Relaxed surfaces of MoWB (P4/mbm)

Miller indices refer to the conventional cell with roughly a = 5.5 Å, c = 4.7 Å. A slab's termination, or an adsorbate's site, needn't be the most stable one. Unless it was free, the lattice is the bulk crystal's, which may come from another functional.

A (001) slab (12 B, 12 Mo and 12 W atoms), relaxed in r2SCAN with the first 12 atoms held:
36
Lattice="5.5506 0 0 0 5.5506 0 0 0 27.7976" pbc="T T F"
Mo 1.836 0.94 12.125
Mo 4.611 1.836 12.125
Mo 0.94 3.715 12.125
Mo 3.715 4.611 12.125
B 0 0 13.334
B 2.775 2.775 13.334
W 3.722 0.946 14.503
W 0.946 1.829 14.503
W 4.604 3.722 14.503
W 1.829 4.604 14.503
B 0 0 15.672
B 2.775 2.775 15.672
Mo 1.831 0.944 7.459
Mo 4.606 1.831 7.459
Mo 0.944 3.719 7.459
Mo 3.719 4.606 7.459
B 0 0 8.491
B 2.775 2.775 8.491
W 3.732 0.957 9.739
W 0.957 1.818 9.739
W 4.594 3.732 9.739
W 1.818 4.594 9.739
B 0 0 10.939
B 2.775 2.775 10.939
Mo 1.82 0.955 16.889
Mo 4.596 1.82 16.889
Mo 0.955 3.73 16.889
Mo 3.73 4.596 16.889
B 0 0 18.047
B 2.775 2.775 18.047
W 3.733 0.958 19.242
W 0.958 1.818 19.242
W 4.593 3.733 19.242
W 1.818 4.593 19.242
B 0 0 19.967
B 2.775 2.775 19.967

A (001) slab (24 B, 24 Mo and 24 W atoms), relaxed in r2SCAN with the first 28 atoms held:
72
Lattice="5.5506 0 0 0 11.1012 0 0 0 29.0058" pbc="T T F"
B 0 0 12.125
B 2.775 2.775 12.125
B 0 5.551 12.125
B 2.775 8.326 12.125
Mo 1.836 0.94 13.334
Mo 4.611 1.836 13.334
Mo 0.94 3.715 13.334
Mo 3.715 4.611 13.334
Mo 1.836 6.49 13.334
Mo 4.611 7.386 13.334
Mo 0.94 9.265 13.334
Mo 3.715 10.162 13.334
B 0 0 14.542
B 2.775 2.775 14.542
B 0 5.551 14.542
B 2.775 8.326 14.542
W 3.722 0.946 15.711
W 0.946 1.829 15.711
W 4.604 3.722 15.711
W 1.829 4.604 15.711
W 3.722 6.497 15.711
W 0.946 7.379 15.711
W 4.604 9.272 15.711
W 1.829 10.155 15.711
B 0 0 16.881
B 2.775 2.775 16.881
B 0 5.551 16.881
B 2.775 8.326 16.881
B 5.54 0.045 7.885
B 2.765 8.28 7.885
Mo 1.834 0.974 8.632
Mo 4.574 1.857 8.623
Mo 1.799 6.469 8.623
Mo 4.609 7.352 8.632
Mo 0.926 9.272 8.575
Mo 3.702 10.155 8.575
Mo 0.996 3.745 8.687
Mo 3.771 4.58 8.687
B 5.542 0.025 9.75
B 2.772 2.792 9.783
B 5.547 5.534 9.783
B 2.767 8.301 9.75
W 3.732 0.955 10.948
W 0.954 1.821 10.943
W 3.73 6.505 10.943
W 0.957 7.371 10.948
W 4.592 9.284 10.92
W 1.816 10.143 10.92
W 4.597 3.724 10.964
W 1.822 4.602 10.964
Mo 1.829 0.945 18.1
Mo 4.6 1.824 18.099
Mo 0.952 3.726 18.129
Mo 3.727 4.6 18.129
Mo 1.824 6.502 18.099
Mo 4.604 7.381 18.1
Mo 0.943 9.268 18.08
Mo 3.718 10.159 18.08
B 2.783 2.747 19.295
B 0.008 5.579 19.295
B 2.771 8.346 19.279
B 5.546 11.081 19.279
W 3.775 0.939 20.439
W 0.962 1.784 20.417
W 3.738 6.541 20.417
W 1 7.387 20.439
W 4.534 9.292 20.364
W 1.759 10.135 20.364
W 4.608 3.743 20.48
W 1.833 4.583 20.48
B 2.786 2.734 21.183
B 0.01 5.592 21.183

A (101) slab (12 B, 12 Mo and 12 W atoms), relaxed in r2SCAN with the first 12 atoms held:
36
Lattice="5.5506 0 0 0 7.309 0 0 0 24.3511" pbc="T T F"
Mo 4.611 0.273 10.981
W 1.829 3.922 10.986
B 2.775 1.772 11.287
B 0 5.402 11.258
W 4.604 3.252 11.56
Mo 1.836 6.901 11.564
W 0.946 1.814 12.791
Mo 3.715 5.474 12.787
B 2.775 3.294 13.064
B 0 6.974 13.093
W 3.722 1.144 13.365
Mo 0.94 4.794 13.37
W 1.734 0.913 7.551
Mo 4.577 4.601 7.553
B 0.009 2.407 7.69
B 2.792 6.154 7.794
W 4.591 0.232 7.988
Mo 1.79 3.859 8.001
Mo 3.687 2.413 9.112
W 0.909 6.066 9.131
B 2.798 0.156 9.442
B 0.011 3.846 9.479
Mo 0.962 1.693 9.787
W 3.723 5.356 9.786
Mo 4.588 3.373 14.564
W 1.828 7.019 14.565
B 5.54 1.22 14.872
B 2.752 4.91 14.909
Mo 1.864 2.653 15.239
W 4.642 6.309 15.22
Mo 3.76 1.208 16.35
W 0.96 4.834 16.363
B 2.759 6.221 16.557
B 5.541 2.659 16.661
Mo 0.974 0.465 16.798
W 3.816 4.154 16.8

A (211) slab (20 B, 20 Mo and 20 W atoms), relaxed in r2SCAN with the first 20 atoms held:
60
Lattice="7.309 0 0 1.1214 9.109 0 0 0 24.6603" pbc="T T F"
Mo 0.408 2.978 10.502
W 0.963 7.525 10.505
B 3.429 0.209 10.689
B 4.015 4.74 10.671
B 1.908 1.617 11.771
B 2.443 6.195 11.789
W 5.495 3.409 11.955
Mo 6.05 7.956 11.958
Mo 7.036 0.825 12.347
Mo 2.515 3.864 12.313
W 3.071 8.419 12.305
W 7.602 5.379 12.355
W 4.057 1.28 12.705
Mo 4.623 5.842 12.703
B 7.644 3.072 12.889
B 8.23 7.603 12.871
B 6.123 4.48 13.972
B 6.658 9.058 13.99
Mo 1.835 1.711 14.158
W 2.401 6.273 14.155
B 1.307 0.495 7.553
B 1.858 5.035 7.568
Mo 5.045 2.207 7.79
W 5.614 6.774 7.793
W 2.026 2.701 7.909
B 7.876 6.22 7.914
Mo 2.598 7.245 7.91
B 7.324 1.664 7.953
Mo 7.032 4.1 8.025
W 7.629 8.645 8.05
Mo 3.486 0.148 8.264
W 4.022 4.668 8.269
B 5.477 3.413 9.658
B 6.066 7.95 9.651
W 1.262 0.556 9.824
Mo 1.811 5.107 9.839
Mo 5.645 1.051 10.068
W 3.337 2.531 10.132
W 6.196 5.609 10.053
Mo 3.888 7.094 10.122
W 6.215 2.158 14.528
Mo 6.785 6.704 14.539
Mo 3.907 3.638 14.593
W 4.477 8.189 14.607
W 0.98 4.133 14.836
Mo 1.553 8.691 14.821
B 4.075 1.276 15.002
B 4.607 5.848 15.01
W 5.53 0.021 16.391
Mo 6.066 4.541 16.396
Mo 2.519 0.589 16.635
W 3.044 5.152 16.61
B 2.228 3.025 16.707
B 2.798 7.578 16.746
W 7.525 1.988 16.752
Mo 8.075 6.552 16.75
Mo 4.507 2.482 16.871
W 5.059 7.024 16.867
B 0.935 4.194 17.108
B 1.506 8.763 17.093

A (102) slab (20 B, 20 Mo and 20 W atoms), relaxed in r2SCAN with the first 22 atoms held:
60
Lattice="5.5506 0 0 0 12.0768 0 0 0 25.6321" pbc="T T F"
Mo 3.715 1.009 11
W 1.829 7.041 11.003
Mo 0.94 0.185 11.353
W 4.604 6.23 11.351
B 0 2.348 11.741
B 0 8.371 11.705
W 0.946 4.49 12.096
Mo 4.611 10.534 12.093
W 3.722 3.679 12.443
Mo 1.836 9.711 12.446
B 2.775 5.82 12.798
B 2.775 11.874 12.834
W 1.829 1.939 13.189
Mo 3.715 7.983 13.186
W 4.604 1.127 13.536
Mo 0.94 7.16 13.539
B 0 3.269 13.891
B 0 9.323 13.927
Mo 4.611 5.432 14.279
W 0.946 11.464 14.281
Mo 1.836 4.609 14.632
W 3.722 10.653 14.629
B 5.507 0.791 7.773
W 1.014 2.71 7.944
Mo 4.621 8.736 7.957
W 3.637 1.86 8.239
Mo 1.782 7.914 8.215
B 2.811 4.034 8.512
B 2.768 10.058 8.644
W 1.771 0.061 8.825
Mo 3.725 6.168 8.888
W 4.538 11.377 9.081
Mo 1.063 5.345 9.161
B 5.548 7.424 9.54
B 5.527 1.434 9.568
Mo 4.636 3.622 9.858
W 0.905 9.609 9.914
Mo 1.834 2.738 10.307
W 3.728 8.773 10.308
B 2.782 4.886 10.643
B 2.775 10.897 10.591
B 2.769 0.731 14.99
B 2.776 6.797 15.041
Mo 3.717 2.88 15.325
W 1.823 8.92 15.324
W 4.646 8.085 15.718
Mo 0.915 1.996 15.774
B 0.023 4.183 16.064
B 0.002 10.27 16.092
Mo 4.487 0.272 16.471
W 1.013 6.317 16.551
Mo 1.826 11.526 16.744
W 3.779 5.557 16.807
B 2.783 7.636 16.988
B 2.74 1.583 17.12
W 1.913 3.757 17.393
Mo 3.768 9.78 17.418
W 4.537 2.907 17.688
Mo 0.93 8.958 17.675
B 0.044 4.826 17.859

A (112) slab (24 B, 24 Mo and 24 W atoms), relaxed in r2SCAN with the first 24 atoms held:
72
Lattice="7.8497 0 0 0 9.1777 0 0 0 26.2949" pbc="T T F"
Mo 1.962 4.386 11.442
W 1.962 8.983 11.437
B 0 0.945 12.114
B 3.925 0.945 12.114
Mo 4.558 3.249 12.131
Mo 7.216 3.249 12.131
B 0 5.554 12.147
B 3.925 5.554 12.147
W 4.549 7.838 12.131
W 7.226 7.838 12.131
Mo 1.962 2.113 12.819
W 1.962 6.693 12.824
Mo 5.887 1.029 13.476
W 5.887 5.626 13.471
B 0 6.766 14.148
B 3.925 6.766 14.148
B 0 2.197 14.181
B 3.925 2.197 14.181
W 0.624 4.481 14.164
W 3.301 4.481 14.164
Mo 0.634 9.07 14.164
Mo 3.291 9.07 14.164
W 5.887 3.336 14.858
Mo 5.887 7.934 14.853
Mo 1.962 2.025 7.57
W 1.962 6.655 7.567
Mo 4.522 0.864 8.185
Mo 7.253 0.864 8.185
W 4.507 5.483 8.159
W 7.267 5.483 8.159
B 0.036 7.754 8.167
B 3.889 7.754 8.167
B 0.041 3.239 8.25
B 3.884 3.239 8.25
W 1.962 4.323 8.752
Mo 1.962 8.918 8.759
W 5.887 3.17 9.252
Mo 5.887 7.741 9.263
B 3.927 4.24 10.039
B 7.847 4.24 10.039
W 0.624 2.005 10.143
W 3.301 2.005 10.143
Mo 0.636 6.585 10.146
Mo 3.288 6.585 10.146
B 3.926 8.848 10.08
B 7.849 8.848 10.08
Mo 5.887 5.459 10.749
W 5.887 0.875 10.76
W 1.962 2.266 15.535
Mo 1.962 6.86 15.546
Mo 4.561 5.734 16.149
Mo 7.213 5.734 16.149
W 4.549 1.136 16.152
W 7.226 1.136 16.152
B 0.001 3.472 16.215
B 3.924 3.472 16.215
B 0.003 8.079 16.256
B 3.922 8.079 16.256
Mo 1.962 4.578 17.032
W 1.962 9.149 17.043
Mo 5.887 3.402 17.536
W 5.887 7.996 17.543
B 3.965 9.08 18.045
B 7.809 9.08 18.045
Mo 0.597 2.278 18.11
Mo 3.328 2.278 18.11
B 3.961 4.565 18.128
B 7.813 4.565 18.128
W 0.582 6.837 18.136
W 3.343 6.837 18.136
Mo 5.887 1.116 18.725
W 5.887 5.665 18.728
